Relaxed crystal structures

ErFe2Co3 (P6/mmm), relaxed in r2SCAN:
{"group": "P6/mmm", "cell": {"a": 5.003, "c": 3.861}, "sites": [["Er", "1a", 0, 0, 0], ["Fe", "2c", "1/3", "2/3", 0], ["Co", "3g", 0.5, 0, 0.5]]}
